Relaxed structures from a DFT study of these cases:
- Cr on Ni's site in NiSi (Pnma)
- Cr on Si's site in NiSi (Pnma)

They can include metastable forms and reference structures, such as a clean host or a free molecule. Learned potentials proposed many of the starting structures, and made any amorphous part.

A periodic cell (CrNi95Si96, net moment 1.8 μB), relaxed in r2SCAN:
192
Lattice="-10.2237 10.0283 0 10.2237 10.0283 0 0 -10.0283 -11.1466" pbc="T T T"
Si 0.911 -5.846 -10.679
Si -4.2 -2.507 -10.683
Si 0.919 -2.507 -10.69
Si 6.003 -2.507 -10.69
Si -9.307 0.832 -10.684
Si -4.201 0.841 -10.683
Si 0.911 0.832 -10.679
Si 6.028 0.829 -10.671
Si -4.196 4.185 -10.671
Si 0.917 4.182 -10.684
Si 6.023 4.173 -10.683
Si 0.916 7.521 -10.682
Ni -2.599 -4.179 -10.092
Ni 2.509 -4.184 -10.074
Ni -7.702 -0.838 -10.094
Ni -2.599 -0.835 -10.092
Ni 2.509 -0.83 -10.074
Ni 7.622 -0.845 -10.086
Ni -7.707 2.51 -10.094
Ni -2.594 2.504 -10.093
Ni 2.516 2.504 -10.094
Ni 7.63 2.51 -10.093
Ni -2.601 5.859 -10.086
Ni 2.522 5.852 -10.094
Ni -0.04 -7.526 -9.415
Ni -0.038 -4.172 -9.412
Ni -5.15 -0.833 -9.417
Ni -0.038 -0.842 -9.412
Ni 5.068 -0.824 -9.37
Ni -5.15 2.507 -9.414
Ni -0.04 2.512 -9.415
Ni 5.074 2.507 -9.414
Ni -5.155 5.838 -9.37
Ni -0.04 5.85 -9.414
Ni 5.074 5.848 -9.417
Ni -0.04 9.193 -9.414
Si -1.637 -5.848 -8.828
Si -1.643 -2.507 -8.82
Si 3.474 -2.507 -8.818
Si -6.758 0.837 -8.829
Si -1.637 0.834 -8.828
Si 3.47 0.843 -8.813
Si 8.579 0.832 -8.826
Si -6.754 4.171 -8.813
Si -1.644 4.182 -8.826
Si 3.466 4.177 -8.829
Si -1.643 7.521 -8.822
Si 3.473 7.521 -8.821
Si 1.64 -4.18 -7.887
Si -3.472 -0.837 -7.893
Si 1.64 -0.835 -7.887
Si -8.583 2.504 -7.898
Si -3.467 2.508 -7.902
Si 1.641 2.51 -7.898
Si 6.757 2.506 -7.902
Si -3.468 5.847 -7.884
Si 1.64 5.853 -7.898
Si 6.752 5.851 -7.893
Si -3.468 9.196 -7.884
Si 1.64 9.189 -7.898
Ni 0.042 -5.856 -7.309
Ni 0.041 -2.507 -7.305
Ni -5.072 0.843 -7.326
Ni 0.042 0.842 -7.309
Ni 5.151 0.845 -7.296
Ni -5.072 4.169 -7.296
Ni 0.037 4.18 -7.31
Ni 5.152 4.172 -7.326
Ni -5.075 7.521 -7.292
Ni 0.036 7.521 -7.308
Ni 5.151 7.521 -7.302
Ni 0.037 10.863 -7.31
Ni -2.521 -2.507 -6.62
Ni 2.597 -2.507 -6.622
Ni -2.508 0.839 -6.635
Ni 2.595 0.839 -6.621
Ni -7.629 4.175 -6.621
Ni -2.517 4.173 -6.624
Ni 2.591 4.183 -6.632
Ni 7.716 4.176 -6.635
Ni -2.52 7.521 -6.624
Ni 2.596 7.521 -6.628
Ni -2.517 10.869 -6.624
Ni 2.591 10.86 -6.632
Si -0.903 -4.182 -6.045
Si -0.903 -0.832 -6.045
Si 4.199 -0.832 -6.034
Si -6.031 2.5 -6.038
Si -0.913 2.509 -6.037
Si 4.193 2.515 -6.038
Si -6.025 5.846 -6.034
Si -0.921 5.848 -6.04
Si 4.202 5.84 -6.043
Si -0.921 9.194 -6.04
Si 4.202 9.203 -6.043
Si -0.913 12.533 -6.037
Si 0.919 -2.507 -5.105
Si -4.192 0.849 -5.138
Si 0.917 0.842 -5.11
Si -4.2 4.169 -5.105
Si 0.91 4.177 -5.115
Si 6.032 4.165 -5.138
Si -4.201 7.521 -5.103
Si 0.905 7.521 -5.115
Si 6.024 7.521 -5.081
Si -4.2 10.873 -5.105
Si 0.91 10.865 -5.115
Si 0.917 14.2 -5.11
Ni -2.579 -0.826 -4.537
Ni 2.521 -0.832 -4.517
Ni -2.593 2.507 -4.518
Ni 2.517 2.514 -4.515
Ni -7.702 5.846 -4.517
Ni -2.601 5.848 -4.518
Ni 2.5 5.848 -4.541
Ni 7.645 5.84 -4.537
Ni -2.601 9.194 -4.518
Ni 2.5 9.195 -4.541
Ni -2.593 12.536 -4.518
Ni 2.517 12.529 -4.515
Ni 5.08 5.803 -3.882
Ni 5.08 9.24 -3.882
Ni -0.029 -0.827 -3.844
Ni -5.152 2.49 -3.84
Ni -0.038 2.511 -3.839
Ni 5.072 2.524 -3.84
Ni -5.151 5.846 -3.836
Ni -0.051 5.847 -3.845
Ni -5.151 9.197 -3.836
Ni -0.051 9.196 -3.845
Ni -0.038 12.532 -3.839
Ni -0.029 15.87 -3.844
Si 3.474 0.844 -3.251
Si -6.75 4.17 -3.251
Si 3.457 7.521 -3.301
Si 8.598 7.521 -3.28
Si -1.636 0.839 -3.247
Si -1.646 4.177 -3.248
Si 3.461 4.194 -3.244
Si -6.753 7.521 -3.249
Si -1.643 7.521 -3.249
Si 3.461 10.849 -3.244
Si -1.646 10.865 -3.248
Si -1.636 14.203 -3.247
Si 6.797 5.808 -2.358
Si 6.797 9.234 -2.358
Si -3.483 2.496 -2.318
Si 1.643 2.514 -2.32
Si -3.471 5.847 -2.319
Si 1.635 5.841 -2.336
Si -8.581 9.193 -2.319
Si -3.471 9.195 -2.319
Si 1.635 9.202 -2.336
Si -3.483 12.547 -2.318
Si 1.643 12.529 -2.32
Si 1.642 15.878 -2.319
Cr 5.19 7.521 -1.781
Ni 0.048 0.838 -1.732
Ni -5.074 4.169 -1.731
Ni 0.034 4.179 -1.733
Ni 5.147 4.228 -1.723
Ni -5.072 7.521 -1.732
Ni 0.046 7.521 -1.737
Ni 5.147 10.814 -1.723
Ni -5.074 10.873 -1.731
Ni 0.034 10.863 -1.733
Ni 0.048 14.205 -1.732
Ni 0.029 17.55 -1.735
Ni -2.521 4.172 -1.053
Ni -7.627 7.521 -1.052
Ni -2.519 7.521 -1.053
Ni 2.573 7.521 -1.087
Ni 7.724 7.521 -1.087
Ni -7.624 10.871 -1.053
Ni -2.521 10.87 -1.053
Ni 2.6 14.2 -1.053
Ni 2.591 4.183 -1.046
Ni 2.591 10.859 -1.046
Ni 7.716 10.881 -1.043
Ni -2.508 14.19 -1.043
Si -0.909 2.508 -0.461
Si -6.025 5.847 -0.467
Si -0.918 5.85 -0.463
Si -6.025 9.196 -0.467
Si -0.918 9.192 -0.463
Si 9.305 9.193 -0.462
Si -0.909 12.534 -0.461
Si 4.202 12.512 -0.468
Si -6.022 12.559 -0.468
Si -0.919 15.878 -0.462
Si 4.192 5.874 -0.418
Si 4.192 9.168 -0.418

A periodic cell (CrNi96Si95, net moment 4.3 μB), relaxed in r2SCAN:
192
Lattice="-10.2237 10.0283 0 10.2237 10.0283 0 0 -10.0283 -11.1466" pbc="T T T"
Si 0.906 -5.853 -10.672
Si -4.195 -2.507 -10.671
Si 0.925 -2.507 -10.691
Si 6.029 -2.507 -10.723
Si -9.31 0.824 -10.674
Si -4.189 0.836 -10.674
Si 0.906 0.839 -10.672
Si 6.019 0.844 -10.684
Si -4.204 4.17 -10.684
Si 0.914 4.191 -10.674
Si 6.034 4.179 -10.674
Si 0.9 7.521 -10.715
Ni -2.592 -4.172 -10.085
Ni 2.524 -4.179 -10.106
Ni -7.708 -0.851 -10.094
Ni -2.592 -0.842 -10.085
Ni 2.524 -0.835 -10.106
Ni 7.623 -0.838 -10.101
Ni -7.716 2.498 -10.085
Ni -2.594 2.51 -10.093
Ni 2.508 2.516 -10.085
Ni 7.63 2.504 -10.093
Ni -2.601 5.853 -10.101
Ni 2.515 5.865 -10.094
Ni -0.038 -7.53 -9.41
Ni -0.037 -4.173 -9.415
Ni -5.144 -0.83 -9.407
Ni -0.037 -0.841 -9.415
Ni 5.075 -0.845 -9.433
Ni -5.155 2.503 -9.406
Ni -0.038 2.516 -9.41
Ni 5.069 2.511 -9.406
Ni 5.08 5.844 -9.407
Ni -5.148 5.859 -9.433
Ni -0.042 5.864 -9.419
Ni -0.042 9.178 -9.419
Si -1.641 -5.848 -8.828
Si -1.639 -2.507 -8.809
Si 3.475 -2.507 -8.836
Si -6.758 0.825 -8.822
Si -1.641 0.834 -8.828
Si 3.474 0.835 -8.833
Si 8.583 0.829 -8.829
Si -6.75 4.179 -8.833
Si -1.641 4.185 -8.829
Si 3.465 4.189 -8.822
Si -1.649 7.521 -8.826
Si 3.48 7.521 -8.814
Si 1.65 -4.179 -7.908
Si -3.481 -0.857 -7.856
Si 1.65 -0.835 -7.908
Si -8.578 2.495 -7.89
Si -3.468 2.51 -7.903
Si 1.646 2.519 -7.89
Si 6.756 2.504 -7.903
Si -3.474 5.851 -7.904
Si 1.642 5.863 -7.898
Si 6.743 5.871 -7.856
Si -3.474 9.192 -7.904
Si 1.642 9.179 -7.898
Ni 0.049 -5.858 -7.319
Ni 0.065 -2.507 -7.313
Ni -5.074 0.847 -7.317
Ni 0.049 0.843 -7.319
Ni 5.151 0.835 -7.31
Ni -5.073 4.179 -7.31
Ni 0.04 4.191 -7.31
Ni 5.15 4.167 -7.317
Ni -5.072 7.521 -7.31
Ni 0.034 7.521 -7.305
Ni 5.137 7.521 -7.308
Ni 0.04 10.851 -7.31
Ni -2.475 -2.507 -6.635
Ni 2.604 -2.507 -6.635
Ni -2.502 0.85 -6.646
Ni 2.598 0.831 -6.635
Ni -7.625 4.183 -6.635
Ni -2.52 4.179 -6.631
Ni 2.603 4.198 -6.626
Ni 7.722 4.164 -6.646
Ni -2.521 7.521 -6.629
Ni 2.605 7.521 -6.616
Ni 2.603 10.844 -6.626
Ni -2.52 10.864 -6.631
Si -0.896 -4.181 -6.055
Si -0.896 -0.834 -6.055
Si 4.202 -0.834 -6.039
Si -6.034 2.508 -6.043
Si -0.903 2.516 -6.043
Si 4.189 2.506 -6.043
Si -6.022 5.848 -6.039
Si -0.918 5.853 -6.035
Si 4.237 5.861 -5.997
Si -0.918 9.189 -6.035
Si 4.237 9.182 -5.997
Si -0.903 12.527 -6.043
Si 0.929 -2.507 -5.112
Si -4.19 0.827 -5.144
Si 0.911 0.832 -5.12
Si -4.198 4.164 -5.108
Si 0.916 4.178 -5.116
Si 6.034 4.187 -5.144
Si -4.197 7.521 -5.109
Si 0.922 7.521 -5.104
Si -4.198 10.878 -5.108
Si 0.916 10.865 -5.116
Si 0.911 14.21 -5.12
Cr 5.972 7.521 -4.845
Ni 2.524 -0.832 -4.521
Ni -2.526 -0.701 -4.533
Ni -2.589 2.502 -4.523
Ni 2.507 2.479 -4.526
Ni 7.697 5.716 -4.533
Ni -7.7 5.846 -4.521
Ni -2.597 5.845 -4.518
Ni 2.495 5.829 -4.515
Ni -2.597 9.198 -4.518
Ni 2.495 9.214 -4.515
Ni -2.589 12.54 -4.523
Ni 2.507 12.563 -4.526
Ni -0.02 -0.836 -3.852
Ni -0.02 15.879 -3.852
Ni -5.149 2.482 -3.845
Ni -0.036 2.511 -3.841
Ni 5.075 2.533 -3.845
Ni 4.961 5.623 -3.761
Ni -5.148 5.845 -3.841
Ni -0.044 5.848 -3.838
Ni -5.148 9.197 -3.841
Ni -0.044 9.194 -3.838
Ni 4.961 9.419 -3.761
Ni -0.036 12.531 -3.841
Si 8.52 7.521 -3.371
Si -6.745 7.521 -3.25
Si -1.643 7.521 -3.251
Si 3.51 7.521 -3.314
Si 3.478 0.835 -3.245
Si -1.616 0.864 -3.222
Si 3.397 4.111 -3.208
Si -6.745 4.179 -3.245
Si -1.639 4.175 -3.248
Si -1.639 10.868 -3.248
Si 3.397 10.931 -3.208
Si -1.616 14.178 -3.222
Si 6.737 5.828 -2.39
Si 6.737 9.215 -2.39
Si -3.464 2.507 -2.319
Si 1.63 2.489 -2.309
Si -3.471 5.848 -2.321
Si 1.643 5.855 -2.323
Si -8.586 9.178 -2.327
Si -3.471 9.195 -2.321
Si 1.643 9.188 -2.323
Si -3.464 12.536 -2.319
Si 1.63 12.553 -2.309
Si 1.638 15.892 -2.327
Ni 5.164 7.521 -1.795
Ni -0.004 17.55 -1.773
Ni 0.048 0.829 -1.721
Ni 5.137 4.126 -1.701
Ni -5.071 4.173 -1.728
Ni 0.036 4.178 -1.726
Ni -5.066 7.521 -1.728
Ni 0.04 7.521 -1.735
Ni -5.071 10.869 -1.728
Ni 0.036 10.865 -1.726
Ni 5.137 10.917 -1.701
Ni 0.048 14.214 -1.721
Ni -2.516 4.183 -1.051
Ni -7.624 7.521 -1.057
Ni -2.52 7.521 -1.053
Ni 2.607 7.521 -1.07
Ni 7.69 7.521 -1.107
Ni -2.516 10.86 -1.051
Ni 2.581 4.17 -1.037
Ni -7.631 10.843 -1.048
Ni 2.581 10.873 -1.037
Ni 7.707 10.855 -1.05
Ni -2.517 14.216 -1.05
Ni 2.593 14.228 -1.048
Si -0.917 2.502 -0.46
Si 4.202 5.847 -0.494
Si -6.018 5.851 -0.455
Si -0.914 5.854 -0.459
Si -6.018 9.191 -0.455
Si -0.914 9.189 -0.459
Si 4.202 9.196 -0.494
Si 9.296 9.178 -0.476
Si -0.917 12.54 -0.46
Si -0.927 15.893 -0.476
Si -6.038 12.514 -0.441
Si 4.186 12.556 -0.441
